Relaxed surfaces of Ag2Ru2O7 (Fd-3m)

Miller indices refer to the conventional cell with roughly a = 10.1 Å. A slab's termination, or an adsorbate's site, needn't be the most stable one. Unless it was free, the lattice is the bulk crystal's, which may come from another functional.

A (110) slab (12 Ag, 42 O and 12 Ru atoms, net moment 7.9 μB), relaxed in r2SCAN with the first 30 atoms held:
66
Lattice="7.1167 0 0 0.0589 10.0852 0 0 0 25.1811" pbc="T T F"
O 3.252 3.735 10.825
O 0.461 3.78 10.783
O 6.714 6.305 10.783
O 3.924 6.35 10.825
Ru 1.794 2.521 11.221
Ag 5.352 2.521 11.221
Ag 1.823 7.564 11.221
Ru 5.382 7.564 11.221
O 0.336 1.307 11.617
O 6.84 8.778 11.617
O 3.127 1.263 11.659
O 4.049 8.822 11.659
Ru 0 0 13.008
Ru 3.558 0 13.008
O 5.344 0.641 13.008
O 1.732 3.27 13.008
O 5.383 3.765 13.008
Ag 0.029 5.043 13.008
Ag 3.588 5.043 13.008
O 1.793 6.32 13.008
O 5.443 6.815 13.008
O 1.831 9.445 13.008
O 0.336 1.307 14.398
O 3.127 1.263 14.356
O 4.049 8.822 14.356
O 6.84 8.778 14.398
Ru 1.794 2.521 14.794
Ag 5.352 2.521 14.794
Ag 1.823 7.564 14.794
Ru 5.382 7.564 14.794
O 1.803 1.638 6.447
O 5.371 8.448 6.447
Ru 1.808 2.674 7.782
Ru 5.368 7.411 7.782
Ag 5.359 2.503 7.909
O 0.316 3.705 7.919
O 3.296 3.701 7.892
O 3.881 6.383 7.892
O 6.86 6.382 7.919
Ag 1.82 7.582 7.909
O 1.804 1.709 9.34
O 5.359 4.479 9.346
O 1.817 5.606 9.345
O 5.372 8.376 9.34
Ru 0.029 5.043 9.442
Ru 3.588 5.042 9.46
Ag 0 0 9.595
Ag 3.558 0 9.562
O 5.34 1.127 9.575
O 1.835 8.958 9.575
O 0.346 3.68 15.336
O 3.289 3.668 15.301
O 3.886 6.42 15.307
O 6.827 6.4 15.328
O 1.806 5.696 16.247
O 5.335 1.103 16.349
O 5.367 4.388 16.25
O 1.839 8.982 16.349
Ag 3.557 0 16.41
Ag 7.116 0 16.387
O 1.816 1.782 16.442
O 5.363 8.303 16.442
Ru 0.029 5.043 16.517
Ru 3.587 5.042 16.491
O 3.582 5.04 18.147
O 7.145 5.045 18.174

A (110) slab (12 Ag, 42 O and 12 Ru atoms, net moment 5.6 μB), relaxed in r2SCAN with the first 22 atoms held:
66
Lattice="7.1167 0 0 0.0589 10.0852 0 0 0 23.7906" pbc="T T F"
Ru 0 0 10.783
Ru 3.558 0 10.783
O 5.344 0.641 10.783
O 1.732 3.27 10.783
O 5.383 3.765 10.783
Ag 0.029 5.043 10.783
Ag 3.588 5.043 10.783
O 1.793 6.32 10.783
O 5.443 6.815 10.783
O 1.831 9.445 10.783
O 3.127 1.263 12.132
O 4.049 8.822 12.132
O 0.336 1.307 12.174
O 6.84 8.778 12.174
Ru 1.794 2.521 12.57
Ag 5.352 2.521 12.57
Ag 1.823 7.564 12.57
Ru 5.382 7.564 12.57
O 3.252 3.735 12.966
O 0.461 3.78 13.008
O 6.714 6.305 13.008
O 3.924 6.35 12.966
O 5.376 4.934 6.586
O 1.8 5.151 6.586
Ru 0.029 5.043 7.241
Ru 3.588 5.043 7.232
Ag 0 0 7.325
Ag 3.558 0 7.308
O 1.812 1.651 7.261
O 5.364 8.434 7.261
O 5.34 1.13 7.411
O 1.836 8.955 7.411
O 0.347 3.695 8.411
O 3.373 3.656 8.367
O 3.803 6.429 8.367
O 6.829 6.391 8.411
Ru 1.787 2.418 8.888
Ru 5.388 7.667 8.888
Ag 5.354 2.419 9.074
Ag 1.821 7.666 9.074
O 0.331 1.331 9.436
O 6.845 8.754 9.436
O 3.193 1.318 9.454
O 3.982 8.767 9.454
Ag 0 0 14.224
Ag 3.558 0 14.179
O 5.319 1.13 14.168
O 1.856 8.955 14.168
O 1.963 1.688 14.418
O 5.368 4.378 14.363
Ru 0.029 5.043 14.367
Ru 3.588 5.043 14.377
O 1.808 5.707 14.363
O 5.213 8.398 14.418
O 3.171 3.657 15.664
O 4.005 6.428 15.664
Ag 5.163 2.513 15.922
Ag 2.013 7.572 15.922
Ru 1.574 2.479 16.047
O 0.517 3.941 15.966
O 6.658 6.145 15.966
Ru 5.601 7.606 16.047
O 0.063 1.502 16.058
O 7.113 8.583 16.058
O 2.295 1.97 17.468
O 4.88 8.115 17.468

A (111) slab (8 Ag, 28 O and 8 Ru atoms, net moment 3.4 μB), relaxed in r2SCAN with the first 18 atoms held:
44
Lattice="7.1167 0 0 -3.5289 6.1802 0 0 0 24.6298" pbc="T T F"
Ag 0 2.066 10.504
Ag 3.558 2.066 10.504
Ag -1.764 5.156 10.504
Ru 1.794 5.156 10.504
O 1.795 1.024 11.243
O 5.261 0.619 11.529
O 0.336 4.394 11.529
O 3.127 4.382 11.589
O -0.336 2.261 13.041
O 3.99 2.322 13.049
O -1.773 4.654 13.049
Ag 1.764 1.041 13.419
Ru 5.323 1.041 13.419
Ru 0 4.132 13.419
Ru 3.558 4.132 13.419
O 1.773 3.609 13.79
O 3.127 5.941 13.79
O 0.336 6.002 13.798
O 3.177 4.353 7.038
O 5.324 0.572 7.153
O 0.408 4.363 7.153
O 0.377 1.847 7.407
O 3.122 1.816 7.579
Ru 1.786 3.147 7.566
O -1.764 5.658 7.579
Ru 0.062 6.161 7.597
Ru 3.535 6.158 7.566
Ag 5.349 3.092 7.672
O 1.861 3.454 9.401
O 3.305 5.941 9.401
O 0.405 5.962 9.403
O 5.332 3.102 9.893
O 5.348 1.492 15.249
O -0.379 3.886 15.249
O 4.01 3.869 15.256
O 1.715 1.07 15.614
Ag 3.513 0.026 16.216
Ag 7.026 0.062 16.241
Ag 1.695 3.138 16.241
Ru 5.214 3.17 16.571
O 1.748 5.182 16.696
O 3.878 2.345 17.322
O -0.527 2.372 17.275
O -1.849 4.74 17.322

A (211) slab (20 Ag, 70 O and 20 Ru atoms, net moment 13.4 μB), relaxed in r2SCAN:
110
Lattice="7.1461 0 0 0 17.3963 0 0 0 24.7345" pbc="T T F"
O 5.065 0.773 6.571
O 1.453 14.599 6.59
O 5.315 5.291 6.92
Ag 1.744 9.476 7.437
O 3.159 11.081 7.498
O 0.487 11.204 7.498
O 3.745 15.594 7.591
Ru 4.092 17.33 7.609
Ru 1.84 14.478 8.204
O 1.751 3.611 8.522
Ag 1.772 5.669 8.497
Ru 5.345 5.928 8.484
O 1.795 7.718 8.486
O 5.349 7.697 8.525
Ag 5.45 14.454 8.466
O 2.92 0.685 8.748
O 5.367 12.027 8.769
O 3.203 13.43 8.768
O 0.354 13.555 8.866
O 0.229 0.504 9.155
Ru 3.577 11.517 9.161
Ru 0.015 11.582 9.161
Ag 7.112 2.834 9.318
Ag 3.519 2.908 9.394
O 6.757 5.234 9.422
O 3.947 5.284 9.462
O 3.95 9.736 9.624
O 6.724 9.791 9.559
O 1.716 15.617 9.605
O 1.799 11.218 9.828
Ru 1.617 0.072 10.225
O 5.322 2.173 10.277
Ru 5.376 8.744 10.278
Ag 5.345 17.387 10.333
Ag 1.794 8.63 10.386
O 5.38 15.268 10.566
O 1.767 1.816 10.82
O 1.805 6.228 10.854
O 6.717 7.561 10.942
O 4.064 7.57 11.051
O 3.997 12.099 11.091
O 6.771 12.106 11.089
Ru 0.02 5.8 11.395
Ag 0.019 14.45 11.401
Ag 3.598 14.469 11.413
O 3.199 16.923 11.447
Ru 3.577 5.816 11.475
O 0.425 3.992 11.634
O 3.181 3.974 11.617
O 0.409 16.809 11.562
O 5.377 5.318 11.943
O 5.394 9.749 11.875
Ru 1.802 2.899 12.367
Ag 5.368 2.899 12.367
O 1.804 9.425 12.358
Ag 1.808 11.598 12.367
Ru 5.377 11.598 12.367
O 1.804 13.77 12.377
O 5.377 0.48 12.792
O 5.394 13.446 12.859
O 0.425 1.807 13.1
O 3.181 1.825 13.118
O 0.409 6.386 13.173
Ru 0.02 -0.002 13.339
O 3.199 6.272 13.288
Ag 0.019 8.745 13.334
Ag 3.598 8.726 13.321
Ru 3.577 17.379 13.26
O 3.997 11.096 13.643
O 6.771 11.089 13.646
O 4.064 15.625 13.684
O 6.717 15.634 13.792
O 1.767 3.983 13.915
O 1.805 16.967 13.88
O 5.38 7.927 14.169
Ag 1.794 14.565 14.349
Ag 5.345 5.808 14.402
O 5.322 3.626 14.458
Ru 1.617 5.727 14.51
Ru 5.376 14.451 14.456
O 1.799 11.977 14.906
O 1.716 7.578 15.13
O 3.95 13.459 15.111
O 6.724 13.404 15.175
O 3.947 0.515 15.273
O 6.757 0.565 15.313
Ag 3.519 2.89 15.341
Ag 7.112 2.964 15.416
O 0.229 5.295 15.579
Ru 0.015 11.613 15.574
Ru 3.577 11.678 15.573
O 0.354 9.641 15.869
O 2.92 5.114 15.986
O 3.203 9.765 15.966
O 5.367 11.168 15.965
Ag 1.772 0.129 16.237
O 1.751 2.188 16.212
O 1.795 15.478 16.249
O 5.349 15.498 16.209
Ag 5.45 8.741 16.268
Ru 5.345 17.267 16.251
Ru 1.84 8.717 16.531
Ru 4.092 5.865 17.125
O 3.745 7.601 17.144
O 0.487 11.991 17.236
O 3.159 12.114 17.237
Ag 1.744 13.719 17.297
O 5.315 0.508 17.814
O 1.453 8.596 18.144
O 5.065 5.026 18.164

A (331) slab (20 Ag, 70 O and 20 Ru atoms, net moment 9.2 μB), relaxed in r2SCAN with the first 44 atoms held:
110
Lattice="7.1167 0 0 -3.4701 15.544 0 0 0 25.8974" pbc="T T F"
O 1.815 6.352 10.834
Ru 0.029 5.729 10.981
Ru 3.588 5.729 10.981
Ag -1.706 13.501 10.981
Ru 1.853 13.501 10.981
O 5.36 5.106 11.128
O 0.395 12.411 11.645
O 1.856 2.547 11.733
O 3.186 12.377 11.697
O 5.322 2.064 11.847
O -0.402 7.268 12.003
O 3.924 7.321 12.034
Ag 0 0.821 12.14
Ag 3.558 0.821 12.14
Ru -1.735 8.593 12.14
Ag 1.823 8.593 12.14
O -0.277 9.866 12.246
O 4.049 9.919 12.277
O -1.675 15.122 12.434
O 1.791 14.64 12.548
O 0.461 4.81 12.584
O 3.252 4.776 12.635
O -1.714 12.081 13.152
Ru 1.794 3.686 13.299
Ag 5.352 3.686 13.299
Ru 0.059 11.458 13.299
Ru 3.617 11.458 13.299
O 1.831 10.834 13.446
O 0.336 2.595 13.964
O 3.127 2.562 14.015
O -1.673 8.275 14.051
O 1.793 7.793 14.165
O 3.186 12.997 14.321
O 0.395 13.05 14.352
Ag 0.029 6.55 14.458
Ag 3.588 6.55 14.458
Ag -1.706 14.322 14.458
Ru 1.853 14.322 14.458
O 3.99 0.104 14.595
O 6.781 0.051 14.565
O 5.383 5.307 14.752
O 1.732 4.825 14.866
O 4.049 10.539 14.902
O -0.277 10.505 14.953
O 2.431 11.97 6.378
O 4.781 7.831 7.236
O 0.64 14.345 7.173
O 1.931 5.997 7.483
Ag 0.205 4.82 7.633
Ru 1.531 12.782 7.555
O 3.298 13.989 7.634
Ag 3.714 4.955 7.733
O 0.022 11.833 7.709
Ag -2.002 12.718 7.734
O 1.771 3.155 7.954
O 5.471 3.866 7.96
O -0.022 8.79 8.341
O -1.644 15.149 8.355
Ru 3.644 0.03 8.617
O 5.406 0.669 8.617
Ag 1.932 7.705 8.729
Ru -1.504 7.851 8.703
Ru 3.641 15.482 8.721
O -0.438 6.447 9.16
O 1.992 12.364 9.311
O 3.975 6.744 9.39
O 3.205 1.553 9.599
O 0.388 1.569 9.669
Ru 1.811 2.875 9.724
O -1.762 11.777 9.74
Ag 5.4 2.924 9.857
O 3.263 4.138 9.948
Ag 0.07 10.629 9.865
Ag 3.587 10.621 9.932
O 0.467 4.162 9.997
O -1.859 8.945 10.145
O 1.871 9.379 10.11
O 0.419 14.479 10.076
O 3.396 14.598 10.334
O 5.356 2.257 15.446
Ag 1.797 9.478 15.512
Ru -0.007 1.625 15.627
Ru 3.557 1.701 15.626
Ru -1.733 9.518 15.687
O 1.792 1.078 15.832
O -1.791 13.256 16.349
O 3.768 8.462 16.409
O 2.035 13.922 16.433
O -0.307 8.354 16.457
O 3.239 3.301 16.576
O 0.335 3.239 16.653
Ag 5.301 4.368 16.735
Ag 3.584 12.14 16.683
Ag 0.021 12.196 16.694
O 3.246 5.881 16.829
Ru 1.734 4.414 16.926
O 1.787 11.078 16.864
O -1.792 10.554 17.149
O 6.681 0.574 17.198
O 0.076 5.657 17.226
O 4.017 0.942 17.441
Ag -1.922 15.038 17.67
Ru 3.505 7.36 17.826
Ru 1.603 15.067 17.826
Ru -0.057 7.319 17.909
O 0.1 14.079 18.023
O 5.248 7.374 18.533
O 1.739 7.568 18.466
O 1.991 4.459 18.607
O 2.297 14.893 19.337
